Relaxed point defects in Zr5Pt2In4 (Pnma)

Each is one defect in a periodic cell, named by the atoms that it adds and removes. Nearby atoms may have rearranged, and its site needn't be the most stable one. Unless it was free, the lattice is the bulk crystal's, which may come from another functional.

One In vacancy (In31Pt16Zr40), relaxed in r2SCAN:
87
Lattice="0 7.0152 -7.5514 0 0 -15.1028 -17.3599 14.0303 -15.1028" pbc="T T T"
Zr -16.163 19.294 -35.073
In -16.191 17.69 -32.453
Zr -17.242 15.785 -30.173
In -14.775 13.984 -29.717
In -14.762 17.607 -29.709
In -9.862 14.155 -28.687
Zr -12.665 15.775 -28.241
Zr -15.837 15.813 -27.365
Zr -16.15 19.199 -27.375
Pt -13.998 13.751 -26.789
Pt -13.978 17.77 -26.788
Zr -8.805 12.273 -26.41
In -11.288 10.458 -25.945
In -11.289 14.1 -25.934
In -16.19 13.951 -24.898
Zr -13.751 15.837 -24.78
Zr -13.377 12.291 -24.451
Zr -4.977 8.772 -24.302
In -7.502 10.651 -24.174
Zr -9.884 8.765 -23.742
Zr -10.187 12.276 -23.631
Pt -12.049 10.247 -23.026
Pt -12.068 14.312 -23.027
Zr -17.24 15.78 -22.646
Pt -5.31 6.742 -22.292
Pt -5.303 10.797 -22.289
In -14.815 17.579 -22.225
In -14.789 13.921 -22.131
Zr -7.175 8.763 -21.685
Zr -7.481 12.281 -21.575
In -9.848 10.389 -21.138
In -9.856 14.168 -21.137
Zr -12.351 12.282 -21.002
Zr -3.969 8.764 -20.864
Zr -12.705 15.778 -20.689
Zr -3.676 5.259 -20.541
In -1.159 7.129 -20.405
Zr -15.868 15.774 -19.849
In -6.075 6.955 -19.37
In -6.086 10.579 -19.377
Pt -14.008 17.798 -19.26
Pt -14.003 13.748 -19.242
Zr -8.561 8.763 -18.899
Zr -8.8 12.283 -18.864
Pt -3.357 3.248 -18.511
Pt -3.351 7.298 -18.507
In -11.264 10.454 -18.394
In -11.289 14.089 -18.393
Zr -1.495 5.274 -17.899
In -16.205 13.858 -17.352
Zr -13.7 15.784 -17.226
Zr -4.672 5.271 -17.081
Zr -13.432 12.247 -16.926
Zr -4.987 8.777 -16.751
In -7.504 6.89 -16.626
In -7.509 10.658 -16.627
Zr -9.886 8.769 -16.19
Zr -10.197 12.278 -16.08
In -2.575 3.459 -15.586
In -2.574 7.088 -15.594
Pt -12.07 10.254 -15.482
Pt -12.065 14.289 -15.482
Zr -0.103 5.26 -15.077
Pt -5.306 6.745 -14.737
Pt -5.31 10.8 -14.74
Zr -7.181 8.775 -14.13
Zr -7.49 12.276 -14.017
In -9.867 10.391 -13.586
Zr -12.384 12.263 -13.458
Zr -3.976 8.777 -13.319
Zr -3.68 5.265 -12.988
In -1.155 3.374 -12.806
In -1.148 7.138 -12.837
In -6.082 6.965 -11.82
In -6.079 10.585 -11.817
Zr -8.56 8.775 -11.346
Pt -3.376 3.236 -10.966
Pt -3.363 7.299 -10.965
Zr -1.532 5.269 -10.363
Zr -1.176 1.788 -10.247
Zr -4.684 5.262 -9.531
In -7.504 6.884 -9.074
In -2.557 3.452 -8.06
In -2.57 7.046 -8.035
Zr -0.061 5.215 -7.635
In -1.169 3.38 -5.299
Zr -1.194 1.762 -2.689
